Relaxed point defects in In3CuTe2P2 (Fmm2)

Each is one defect in a periodic cell, named by the atoms that it adds and removes. Nearby atoms may have rearranged, and its site needn't be the most stable one. Unless it was free, the lattice is the bulk crystal's, which may come from another functional.

P in place of one Te atom (Cu16In48P33Te31, charge -1), relaxed in r2SCAN:
128
Lattice="0 -17.0158 0 17.0271 0 0 8.5136 -8.5079 12.3438" pbc="T T T"
In 2.128 -14.876 0.038
In 14.893 -14.875 0.037
In 2.098 -10.662 0.044
In 14.917 -10.654 0.041
In 2.113 -2.089 0.027
In 14.905 -2.083 0.027
P 6.529 -17.013 1.399
P 10.509 -17.007 1.391
P 6.242 -12.75 1.392
P 10.788 -12.745 1.401
P 1.988 -8.496 1.398
P 6.527 -8.5 1.397
P 10.5 -8.494 1.387
P 15.039 -8.493 1.405
P 2.267 -4.238 1.409
P 6.246 -4.245 1.387
P 10.784 -4.242 1.397
P 14.763 -4.236 1.4
P 1.947 -16.988 1.457
P 15.089 -16.985 1.464
P 2.228 -12.773 1.464
P 14.802 -12.767 1.454
Cu 8.521 -17.019 2.501
Cu 4.253 -12.78 2.504
Cu 12.78 -12.775 2.504
Cu 8.516 -8.512 2.501
Cu 17.028 -8.521 2.51
Cu 4.261 -4.256 2.504
Cu 12.772 -4.254 2.504
In 4.25 -17.01 2.582
In 12.78 -17.001 2.585
In 8.511 -12.765 2.581
In 4.255 -8.517 2.589
In 12.764 -8.512 2.588
In 8.511 -4.254 2.582
In 17.024 -4.235 2.609
Cu 17.03 -16.78 2.717
In 17.024 -12.998 2.794
Te 4.255 -19.308 4.284
Te 12.773 -19.304 4.281
Te 8.514 -18.998 4.291
Te 17.028 -18.962 4.296
Te 8.513 -15.053 4.281
P 17.023 -15.07 4.276
Te 4.24 -14.75 4.284
Te 12.788 -14.743 4.292
Te 4.254 -10.806 4.28
Te 12.771 -10.802 4.28
Te 8.513 -10.49 4.291
Te 17.025 -10.524 4.266
Te 17.026 -6.551 4.285
Te 8.514 -6.546 4.282
Te 4.259 -6.237 4.291
Te 12.768 -6.234 4.291
In 15.116 -14.891 5.962
In 18.934 -14.895 5.959
In 6.372 -19.135 6.169
In 10.649 -19.13 6.168
In 14.898 -19.114 6.18
In 19.149 -19.114 6.181
In 6.365 -14.878 6.16
In 10.653 -14.881 6.162
In 6.373 -10.628 6.169
In 10.647 -10.623 6.169
In 14.915 -10.634 6.167
In 19.129 -10.634 6.167
In 6.385 -6.369 6.174
In 10.635 -6.372 6.175
In 14.898 -6.37 6.175
In 19.148 -6.373 6.175
P 14.766 -16.948 7.509
P 19.285 -16.95 7.516
P 15.053 -12.798 7.504
P 18.995 -12.8 7.494
P 6.531 -21.26 7.583
P 10.5 -21.258 7.573
P 15.037 -21.255 7.577
P 19.019 -21.257 7.568
P 6.241 -17.007 7.568
P 10.787 -17.006 7.578
P 6.526 -12.755 7.575
P 10.501 -12.753 7.567
P 6.245 -8.499 7.573
P 10.784 -8.498 7.583
P 14.753 -8.502 7.569
P 19.303 -8.503 7.576
Cu 17.026 -12.767 8.631
Cu 8.517 -21.279 8.695
Cu 17.03 -21.27 8.675
Cu 12.794 -17.01 8.656
In 17.022 -17.009 8.709
Cu 21.262 -17.011 8.653
Cu 8.515 -12.763 8.684
In 12.798 -12.781 8.71
In 21.245 -12.782 8.707
Cu 12.772 -8.519 8.692
Cu 21.288 -8.519 8.69
In 12.767 -21.267 8.772
In 21.281 -21.267 8.77
In 8.51 -17.018 8.76
In 8.51 -8.503 8.772
In 17.025 -8.507 8.755
Te 17.026 -19.293 10.437
Te 12.773 -15.052 10.446
Te 21.28 -15.053 10.443
Te 17.025 -14.74 10.443
Te 17.029 -10.811 10.438
Te 12.76 -23.566 10.465
Te 21.297 -23.566 10.464
Te 8.515 -23.255 10.483
Te 17.028 -23.249 10.462
Te 8.512 -19.31 10.463
Te 12.75 -18.992 10.473
Te 21.301 -18.992 10.471
Te 8.513 -14.744 10.465
Te 8.514 -10.797 10.465
Te 12.759 -10.513 10.46
Te 21.296 -10.513 10.458
In 14.892 -23.391 12.341
In 19.159 -23.382 12.34
In 14.897 -19.135 12.329
In 19.147 -19.133 12.328
In 10.647 -14.873 12.341
In 14.9 -14.883 12.328
In 19.147 -14.874 12.326
In 23.398 -14.873 12.34
In 14.898 -10.624 12.325
In 19.154 -10.623 12.327
